Relaxed structures: Hf10Ga6C

One point defect at a time was put into Hf10Ga6C: Hf-on-Ga antisite; Hf vacancy (site 3 of 3); Ga interstitial. The perfect cell has 34 atoms. Its lattice was held, and the atoms relaxed.

A neutral Hf-on-Ga antisite in Hf10Ga6C (P-31m), 34-atom cell, relaxed in r2SCAN:
34
Lattice="7.969 0 0 -3.9845 6.9014 0 0 0 11.3665" pbc="T T T"
C 7.932 0 0.002
Hf 7.007 1.618 1.344
Ga 1.576 2.736 1.347
Ga 5.561 4.166 1.347
Hf 3.023 5.284 1.344
Hf 1.82 0 1.406
Ga 4.759 0 1.584
Hf 3.972 2.475 2.816
Hf -0.013 4.427 2.816
Hf 3.35 0 4.185
Hf 6.253 0 4.281
Hf 1.006 1.61 4.336
Ga 6.382 2.707 4.273
Ga 2.398 4.195 4.273
Hf -2.978 5.291 4.336
C 0.006 0 5.725
Hf 3.961 2.406 5.709
Hf -0.023 4.495 5.709
Ga 4.744 0 6.935
Hf 1.862 0 7.036
Hf -0.936 1.625 7.054
Hf 3.049 5.277 7.054
Ga 1.573 2.753 7.217
Ga 5.558 4.148 7.217
Hf 3.997 2.219 8.526
Hf 0.012 4.682 8.526
Ga -1.593 2.763 9.904
Ga 2.392 4.138 9.904
Ga 3.139 0 9.969
Hf 6.065 0 10.024
Hf 0.911 1.611 10.007
Hf 4.895 5.291 10.007
Hf 3.977 2.273 11.351
Hf -0.007 4.628 11.351

A neutral Hf-on-Ga antisite in Hf10Ga6C (P-31m), 34-atom cell, relaxed in PBEsol:
34
Lattice="7.9325 0 0 -3.9662 6.8697 0 0 0 11.2196" pbc="T T T"
C 7.892 0 0.002
Hf 6.975 1.612 1.336
Ga 1.565 2.721 1.347
Ga 5.531 4.149 1.347
Hf 3.009 5.258 1.336
Hf 1.807 0 1.38
Ga 4.734 0 1.544
Hf 3.959 2.428 2.778
Hf -0.008 4.441 2.778
Hf 3.323 0 4.145
Hf 6.222 0 4.215
Ga 6.358 2.7 4.209
Ga 2.392 4.17 4.209
Hf 0.995 1.608 4.277
Hf -2.971 5.262 4.277
C 0.021 0 5.646
Hf 3.947 2.386 5.634
Hf -0.019 4.484 5.634
Ga 4.732 0 6.855
Hf 1.853 0 6.98
Hf -0.928 1.612 6.959
Hf 3.038 5.257 6.959
Ga 1.566 2.741 7.121
Ga 5.532 4.129 7.121
Hf 3.976 2.216 8.415
Hf 0.01 4.654 8.415
Ga 3.122 0 9.842
Ga -1.585 2.747 9.77
Ga 2.382 4.123 9.77
Hf 6.036 0 9.882
Hf 0.904 1.599 9.874
Hf 4.871 5.27 9.874
Hf 3.957 2.272 11.204
Hf -0.009 4.598 11.204

A neutral Hf vacancy (site 3 of 3) in Hf10Ga6C (P-31m), 34-atom cell, relaxed in r2SCAN:
33
Lattice="7.969 0 0 -3.9845 6.9014 0 0 0 11.3665" pbc="T T T"
Hf 4.026 2.414 0.014
Hf 0.042 4.487 0.014
Ga 4.861 0 1.241
Hf -0.84 1.573 1.345
Hf 3.145 5.328 1.345
Ga 1.604 2.773 1.545
Ga -2.381 4.128 1.545
Hf 3.933 2.068 2.833
Hf -0.052 4.833 2.833
Ga 6.363 2.756 4.132
Ga 2.379 4.145 4.132
Hf 6.116 0 4.3
Hf 0.912 1.617 4.356
Hf 4.896 5.285 4.356
Ga 3.19 0 4.534
C 7.939 0 5.697
Hf 3.974 2.434 5.67
Hf -0.01 4.468 5.67
Ga 4.739 0 6.988
Hf 7.008 1.629 7.028
Hf 3.024 5.272 7.028
Hf 1.803 0 7.09
Ga 1.571 2.737 7.182
Ga 5.555 4.164 7.182
Hf 3.986 2.247 8.551
Hf 0.001 4.654 8.551
Ga 3.214 0 9.942
Hf 6.084 0 9.937
Ga -1.572 2.734 9.888
Ga 2.413 4.167 9.888
Hf 0.933 1.599 10.044
Hf -3.052 5.303 10.044
C 7.963 0 11.274

A neutral Hf vacancy (site 3 of 3) in Hf10Ga6C (P-31m), 34-atom cell, relaxed in PBEsol:
33
Lattice="7.9325 0 0 -3.9662 6.8697 0 0 0 11.2196" pbc="T T T"
Hf 3.993 2.304 0.004
Hf 0.027 4.566 0.004
Ga 4.871 0 1.337
Hf -0.825 1.571 1.34
Hf 3.141 5.298 1.34
Ga 1.602 2.747 1.466
Ga -2.364 4.123 1.466
Hf 3.933 2.161 2.795
Hf -0.033 4.709 2.795
Ga 6.337 2.737 4.114
Ga 2.371 4.133 4.114
Hf 6.081 0 4.228
Hf 0.902 1.601 4.288
Hf 4.868 5.269 4.288
Ga 3.178 0 4.412
C 7.893 0 5.62
Hf 3.955 2.382 5.603
Hf -0.011 4.488 5.603
Hf 6.973 1.612 6.95
Hf 3.006 5.257 6.95
Hf 1.787 0 6.99
Ga 4.706 0 6.988
Ga 1.563 2.714 7.053
Ga 5.529 4.155 7.053
Hf 3.969 2.327 8.444
Hf 0.003 4.543 8.444
Ga 3.193 0 9.677
Hf 6.046 0 9.828
Ga -1.568 2.719 9.82
Ga 2.398 4.151 9.82
Hf 0.929 1.587 9.904
Hf -3.038 5.283 9.904
C 7.92 0 11.138

A neutral Ga interstitial in Hf10Ga6C (P-31m), 34-atom cell, relaxed in r2SCAN:
{"group": "P31m", "cell": {"a": 7.969, "c": 11.366}, "sites": [["C", "1a", 0, 0, 0.2468], ["C", "1a", 0, 0, 0.4999], ["Ga", "1a", 0, 0, 0.9837], ["Ga", "3c", 0, 0.3859, 0.867], ["Ga", "3c", 0, 0.4001, 0.3701], ["Ga", "3c", 0, 0.6031, 0.6151], ["Ga", "3c", 0, 0.6076, 0.1169], ["Hf", "2b", "1/3", "2/3", 0.2419], ["Hf", "2b", "1/3", "2/3", 0.4936], ["Hf", "2b", "1/3", "2/3", 0.7429], ["Hf", "2b", "1/3", "2/3", 0.9914], ["Hf", "3c", 0, 0.236, 0.6103], ["Hf", "3c", 0, 0.2435, 0.1388], ["Hf", "3c", 0, 0.739, 0.8537], ["Hf", "3c", 0, 0.7703, 0.3713]]}

A neutral Ga interstitial in Hf10Ga6C (P-31m), 34-atom cell, relaxed in PBEsol:
{"group": "P31m", "cell": {"a": 7.932, "c": 11.22}, "sites": [["C", "1a", 0, 0, 0.2447], ["C", "1a", 0, 0, 0.4989], ["Ga", "1a", 0, 0, 0.9844], ["Ga", "3c", 0, 0.3846, 0.8677], ["Ga", "3c", 0, 0.3997, 0.3713], ["Ga", "3c", 0, 0.6034, 0.6143], ["Ga", "3c", 0, 0.6095, 0.1163], ["Hf", "2b", "1/3", "2/3", 0.242], ["Hf", "2b", "1/3", "2/3", 0.4936], ["Hf", "2b", "1/3", "2/3", 0.7428], ["Hf", "2b", "1/3", "2/3", 0.9917], ["Hf", "3c", 0, 0.2354, 0.6113], ["Hf", "3c", 0, 0.2462, 0.139], ["Hf", "3c", 0, 0.7375, 0.8533], ["Hf", "3c", 0, 0.7704, 0.3706]]}
